Relaxed crystal structures

Ba2LaInN (Cmcm), relaxed in r2SCAN:
{"group": "Cmcm", "cell": {"a": 7.696, "b": 13.298, "c": 6.584}, "sites": [["La", "4c", 0, 0.122, 0.25], ["Ba", "8g", 0.2539, 0.8985, 0.25], ["In", "4c", 0, 0.3396, 0.75], ["N", "4a", 0, 0, 0]]}

Ba6InN2 (P-6m2), relaxed in r2SCAN:
{"group": "P-6m2", "cell": {"a": 7.893, "c": 6.798}, "sites": [["Ba", "3j", 0.1548, 0.8452, 0], ["Ba", "3k", 0.8488, 0.1512, 0.5], ["In", "1d", "1/3", "2/3", 0.5], ["N", "2g", 0, 0, 0.2473]]}

Ba6AgInN2 (P-6m2), relaxed in r2SCAN:
{"group": "P-6m2", "cell": {"a": 7.789, "c": 6.738}, "sites": [["Ba", "3j", 0.1564, 0.8436, 0], ["Ba", "3k", 0.8465, 0.1535, 0.5], ["In", "1d", "1/3", "2/3", 0.5], ["Ag", "1e", "2/3", "1/3", 0], ["N", "2g", 0, 0, 0.2499]]}

Sr6AgInN2 (P-6m2), relaxed in r2SCAN:
{"group": "P-6m2", "cell": {"a": 7.416, "c": 6.435}, "sites": [["Sr", "3j", 0.1539, 0.8461, 0], ["Sr", "3k", 0.8493, 0.1507, 0.5], ["In", "1d", "1/3", "2/3", 0.5], ["Ag", "1e", "2/3", "1/3", 0], ["N", "2g", 0, 0, 0.2478]]}

Ba6AuInN2 (P-6m2), relaxed in r2SCAN:
{"group": "P-6m2", "cell": {"a": 7.692, "c": 6.703}, "sites": [["Ba", "3j", 0.158, 0.842, 0], ["Ba", "3k", 0.8445, 0.1555, 0.5], ["In", "1d", "1/3", "2/3", 0.5], ["Au", "1e", "2/3", "1/3", 0], ["N", "2g", 0, 0, 0.2501]]}

Ba6AgInN2 (Cm), relaxed in r2SCAN:
{"group": "Cm", "cell": {"a": 13.504, "b": 7.847, "c": 6.828, "beta": 99.34}, "sites": [["Ba", "2a", 0, 0, 0], ["Ba", "2a", 0.311, 0, 0.6214], ["Ba", "4b", 0.076, 0.2317, 0.5313], ["Ba", "4b", 0.2333, 0.2291, 0.094], ["Ag", "2a", 0.8208, 0, 0.5474], ["In", "2a", 0.4949, 0, 0.0654], ["N", "2a", 0.156, 0, 0.8121], ["N", "2a", 0.1553, 0, 0.3127]]}

Zr3InN (Cmcm), relaxed in PBEsol:
{"group": "Cmcm", "cell": {"a": 3.352, "b": 11.819, "c": 9.113}, "sites": [["Zr", "4c", 0, 0.0358, 0.25], ["Zr", "8f", 0, 0.379, 0.0372], ["In", "4c", 0, 0.7472, 0.25], ["N", "4a", 0, 0, 0]]}

Zr3InN (Imma), relaxed in PBEsol:
{"group": "Imma", "cell": {"a": 6.249, "b": 8.823, "c": 6.469}, "sites": [["Zr", "4e", 0, 0.25, 0.0267], ["Zr", "8g", 0.25, 0.984, 0.25], ["In", "4e", 0, 0.25, 0.4963], ["N", "4a", 0, 0, 0]]}

Ba6AuInN2 (Cm), relaxed in r2SCAN:
{"group": "Cm", "cell": {"a": 13.356, "b": 7.758, "c": 6.846, "beta": 100.09}, "sites": [["Ba", "2a", 0, 0, 0], ["Ba", "2a", 0.3134, 0, 0.6395], ["Ba", "4b", 0.0757, 0.2318, 0.5398], ["Ba", "4b", 0.2375, 0.2315, 0.1146], ["Au", "2a", 0.8356, 0, 0.5364], ["In", "2a", 0.5015, 0, 0.0772], ["N", "2a", 0.1591, 0, 0.8235], ["N", "2a", 0.1585, 0, 0.3256]]}

Ba6AuInN2 (Cm), relaxed in PBEsol:
{"group": "Cm", "cell": {"a": 13.029, "b": 7.617, "c": 6.735, "beta": 100.53}, "sites": [["Ba", "2a", 0, 0, 0], ["Ba", "2a", 0.3184, 0, 0.6441], ["Ba", "4b", 0.0781, 0.2333, 0.5431], ["Ba", "4b", 0.242, 0.2334, 0.1204], ["Au", "2a", 0.8349, 0, 0.542], ["In", "2a", 0.5055, 0, 0.0825], ["N", "2a", 0.1621, 0, 0.8279], ["N", "2a", 0.1609, 0, 0.3294]]}

Ba6AuInN2 (P21/m), relaxed in r2SCAN:
{"group": "P2_1/m", "cell": {"a": 13.189, "b": 7.78, "c": 6.812, "beta": 99.15}, "sites": [["Ba", "2e", 0.0837, 0.25, 0.6527], ["Ba", "2e", 0.4035, 0.25, 0.2749], ["Ba", "4f", 0.1641, 0.4812, 0.181], ["Ba", "4f", 0.3226, 0.4837, 0.7437], ["Au", "2e", 0.9211, 0.25, 0.2308], ["In", "2e", 0.5891, 0.25, 0.7593], ["N", "2e", 0.2402, 0.25, -0.0367], ["N", "2e", 0.2393, 0.25, 0.4654]]}

Ba6AuInN2 (Amm2), relaxed in r2SCAN:
{"group": "Amm2", "cell": {"a": 11.007, "b": 4.062, "c": 14.825}, "sites": [["Ba", "2a", 0, 0, 0.036], ["Ba", "2b", 0.5, 0, 0.9353], ["Ba", "4c", 0.2217, 0, 0.3677], ["Ba", "4c", 0.2996, 0, 0.6124], ["In", "2a", 0, 0, 0.7392], ["Au", "2b", 0.5, 0, 0.2494], ["N", "4c", 0.2583, 0, -0.0084]]}
